Relaxed structures from a DFT study of one Al atom on free-standing graphene with a six-atom hole (one ring) whose 6 rim atoms are replaced by N

They can include metastable forms and reference structures, such as a clean host or a free molecule. Learned potentials proposed many of the starting structures, and made any amorphous part.

A slab (AlC60N6, net moment 1 μB), relaxed in r2SCAN+rVV10:
67
Lattice="14.7285 0 0 -7.3642 12.7552 0 0 0 14" pbc="T T F"
C 3.604 0.74 0.006
C 6.109 0.708 0.014
C 8.573 0.707 0.033
C 11.04 0.707 0.041
N 2.445 1.421 0.008
C 4.87 1.412 0.007
C 7.342 1.418 0.02
C 9.813 1.41 0.036
N 12.282 1.361 0.034
N -0.009 2.828 0.021
C 2.443 2.759 0.01
C 4.885 2.829 0.005
C 7.35 2.833 0.013
C 9.816 2.824 0.026
C 12.294 2.759 0.028
C -1.184 3.502 0.023
C 1.156 3.495 0.017
C 3.655 3.529 0.008
C 6.123 3.543 0.006
C 8.591 3.537 0.016
C 11.077 3.506 0.025
C -1.232 4.939 0.02
C 1.213 4.937 0.019
C 11.056 4.942 0.016
C 3.669 4.955 0.012
C 6.125 4.961 0.005
C 8.585 4.962 0.009
C -2.457 5.66 0.015
C -0.007 5.655 0.02
C 2.444 5.665 0.019
C 4.897 5.67 0.01
C 7.359 5.674 0.005
C 9.82 5.667 0.009
C -2.467 7.088 0.011
C -0.005 7.086 0.021
C 2.455 7.092 0.026
C 4.907 7.1 0.017
C 7.356 7.103 0.007
C 9.807 7.095 0.005
C -3.694 7.804 0.005
C -1.237 7.798 0.016
C 1.222 7.797 0.028
C 3.692 7.817 0.027
C 6.133 7.821 0.015
C 8.578 7.822 0.005
C -3.707 9.228 0.004
C -1.239 9.216 0.016
C 1.229 9.222 0.033
C 3.714 9.253 0.035
C 6.178 9.258 0.021
C 8.519 9.265 0.007
C -2.477 9.93 0.008
C -0.012 9.926 0.026
C 2.454 9.934 0.04
N 7.358 9.934 0.016
C -4.92 9.999 0.004
C 4.933 9.996 0.032
N -4.918 11.336 0.004
C -2.494 11.346 0.009
C -0.021 11.342 0.027
C 2.451 11.35 0.043
N 4.92 11.4 0.037
C -3.759 12.018 0.005
C -1.254 12.051 0.016
C 1.211 12.053 0.037
C 3.677 12.053 0.043
Al 6.304 12.747 0.025

A slab (AlC60N6, net moment 1 μB), relaxed in r2SCAN+rVV10:
67
Lattice="14.7285 0 0 -7.3642 12.7552 0 0 0 14" pbc="T T F"
C 3.591 0.705 0.013
C 6.101 0.688 0.018
C 8.59 0.692 0.023
C 11.113 0.722 0.024
Al 0.518 0.899 0.016
N 2.384 1.418 0.01
C 4.845 1.388 0.013
C 7.346 1.396 0.019
C 9.834 1.394 0.023
N 12.273 1.396 0.02
N 0.034 2.775 0.011
C 2.442 2.82 0.007
C 4.887 2.819 0.01
C 7.353 2.817 0.016
C 9.823 2.81 0.021
C 12.277 2.753 0.018
C -1.187 3.464 0.014
C 1.219 3.526 0.007
C 3.662 3.531 0.007
C 6.115 3.524 0.012
C 8.582 3.524 0.019
C 11.055 3.513 0.02
C -1.223 4.891 0.015
C 1.225 4.938 0.009
C 8.582 4.947 0.02
C 11.043 4.934 0.02
C 3.673 4.956 0.008
C 6.128 4.951 0.014
C -2.457 5.629 0.019
C -0.004 5.643 0.013
C 2.453 5.66 0.01
C 4.905 5.667 0.013
C 7.354 5.658 0.019
C 9.81 5.657 0.022
C -2.466 7.061 0.021
C -0.008 7.059 0.017
C 2.453 7.082 0.016
C 4.907 7.088 0.018
C 7.355 7.087 0.022
C 9.805 7.078 0.024
C -3.697 7.786 0.024
C -1.239 7.778 0.021
C 1.221 7.783 0.019
C 3.682 7.795 0.02
C 6.136 7.808 0.023
C 8.577 7.803 0.025
C -3.712 9.215 0.025
C -1.242 9.196 0.024
C 1.221 9.199 0.024
C 3.692 9.219 0.025
C 6.188 9.241 0.027
C 8.516 9.238 0.026
C -2.48 9.914 0.024
C -0.009 9.907 0.025
C 2.458 9.915 0.026
N 7.354 9.904 0.027
C -4.933 9.986 0.024
C 4.906 9.98 0.028
N -4.93 11.328 0.02
C -2.488 11.332 0.022
C -0.009 11.326 0.025
C 2.467 11.33 0.028
N 4.898 11.322 0.028
C -3.757 12.01 0.019
C -1.251 12.032 0.022
C 1.225 12.032 0.026
C 3.74 11.996 0.028

A slab (AlC60N6, net moment 1 μB), relaxed in r2SCAN+rVV10:
67
Lattice="14.7285 0 0 -7.3642 12.7552 0 0 0 14" pbc="T T F"
C 3.613 0.738 7.005
C 6.118 0.707 6.983
C 8.582 0.705 6.974
C 11.049 0.706 6.983
N 2.454 1.42 7.014
C 4.879 1.411 6.996
C 7.351 1.417 6.979
C 9.822 1.409 6.98
N 12.291 1.36 6.995
N 0 2.826 7.016
C 2.452 2.758 7.017
C 4.894 2.827 7.004
C 7.359 2.832 6.99
C 9.825 2.823 6.991
C 12.303 2.758 7.004
C -1.174 3.501 7.015
C 1.165 3.494 7.02
C 3.664 3.528 7.016
C 6.132 3.542 7.002
C 8.601 3.536 6.996
C 11.086 3.505 7.003
C -1.223 4.937 7.021
C 1.222 4.936 7.024
C 11.065 4.941 7.015
C 3.678 4.953 7.022
C 6.134 4.959 7.014
C 8.594 4.96 7.011
C -2.447 5.658 7.022
C 0.002 5.654 7.023
C 2.453 5.664 7.023
C 4.907 5.669 7.021
C 7.368 5.672 7.017
C 9.83 5.666 7.018
C -2.457 7.086 7.023
C 0.005 7.084 7.018
C 2.465 7.09 7.018
C 4.916 7.098 7.021
C 7.366 7.102 7.024
C 9.817 7.094 7.025
C -3.684 7.803 7.024
C -1.228 7.796 7.016
C 1.232 7.795 7.012
C 3.701 7.815 7.015
C 6.142 7.82 7.022
C 8.587 7.821 7.026
C -3.698 9.227 7.019
C -1.23 9.214 7.005
C 1.239 9.221 6.998
C 3.723 9.251 7.004
C 6.187 9.256 7.017
C 8.528 9.264 7.023
C -2.468 9.929 7.007
C -0.003 9.924 6.992
C 2.464 9.933 6.992
N 7.367 9.932 7.018
C -4.911 9.998 7.02
C 4.942 9.995 7.005
N -4.908 11.335 7.016
C -2.484 11.345 6.997
C -0.012 11.34 6.981
C 2.46 11.349 6.981
N 4.929 11.399 6.996
C -3.75 12.017 7.006
C -1.245 12.049 6.984
C 1.22 12.052 6.975
C 3.686 12.051 6.984
Al 6.312 12.748 7.002

A slab (C60N6), relaxed in r2SCAN+rVV10:
66
Lattice="14.7285 0 0 -7.3642 12.7552 0 0 0 14" pbc="T T F"
C 3.608 0.73 0.018
C 6.12 0.693 0.019
C 8.59 0.693 0.02
C 11.102 0.73 0.021
N 2.451 1.408 0.017
C 4.876 1.398 0.018
C 7.355 1.397 0.019
C 9.834 1.398 0.02
N 12.259 1.407 0.02
C 2.443 2.747 0.017
C 12.267 2.747 0.019
N -0.009 2.828 0.017
C 4.887 2.813 0.017
C 7.355 2.822 0.019
C 9.824 2.813 0.02
C -1.174 3.491 0.018
C 1.155 3.491 0.017
C 3.656 3.512 0.017
C 6.126 3.529 0.018
C 8.584 3.529 0.019
C 11.054 3.512 0.019
C -1.23 4.923 0.018
C 1.212 4.924 0.017
C 3.667 4.941 0.017
C 6.129 4.946 0.018
C 8.581 4.946 0.02
C 11.043 4.941 0.019
C -2.462 5.648 0.019
C -0.009 5.64 0.018
C 2.443 5.648 0.017
C 4.894 5.659 0.018
C 7.355 5.657 0.019
C 9.816 5.659 0.02
C -2.47 7.069 0.02
C -0.009 7.071 0.019
C 2.451 7.07 0.019
C 4.902 7.081 0.019
C 7.355 7.089 0.02
C 9.808 7.081 0.02
C -3.697 7.787 0.02
C -1.236 7.782 0.019
C 1.217 7.782 0.019
C 3.679 7.787 0.02
C 6.134 7.805 0.02
C 8.576 7.805 0.021
C -3.708 9.216 0.02
C -1.238 9.2 0.02
C 1.22 9.2 0.02
C 3.69 9.216 0.021
C 6.19 9.238 0.021
C 8.52 9.238 0.021
C -2.478 9.915 0.02
C -0.009 9.906 0.02
C 2.459 9.915 0.021
N 7.355 9.9 0.022
C -4.921 9.981 0.021
C 4.903 9.981 0.021
N -4.913 11.321 0.02
C -2.488 11.33 0.02
C -0.009 11.331 0.02
C 2.469 11.331 0.021
N 4.894 11.321 0.022
C -3.757 11.999 0.019
C -1.245 12.035 0.02
C 1.226 12.035 0.021
C 3.738 11.998 0.021
